Relaxed structures: Im-3m W(110) on F-43m InAs(110)

4 cells of W(110) on 1 of InAs(110), with [1-10] along [1-10]; the film is strained by −3.6% and −3.6% in the plane and +3.0% along its normal. The learned potential PET-MAD placed the film on the substrate, for up to three pairs of terminations. DFT then relaxed up to 6 Å on each side of the interface, with the rest of the substrate held and the rest of the film rigid, and the same atoms of each slab alone.

The strained slab of Im-3m W(110) alone (W24), relaxed in r2SCAN+rVV10:
24
Lattice="4.3047 0 0 0 6.0877 0 0 0 25.6" pbc="T T F"
W 2.135 0.183 7.108
W 4.287 1.706 7.108
W 2.135 3.227 7.108
W 4.287 4.749 7.108
W 4.288 0.186 9.363
W 2.135 1.708 9.363
W 4.288 3.229 9.363
W 2.135 4.751 9.363
W 2.135 0.186 11.665
W 4.288 1.708 11.665
W 2.135 3.23 11.665
W 4.288 4.752 11.665
W 4.288 0.186 13.948
W 2.136 1.708 13.948
W 4.288 3.23 13.948
W 2.136 4.752 13.948
W 2.135 0.185 16.237
W 4.287 1.707 16.237
W 2.135 3.229 16.237
W 4.287 4.75 16.237
W 4.285 0.181 18.464
W 2.133 1.703 18.464
W 4.285 3.225 18.464
W 2.133 4.747 18.464
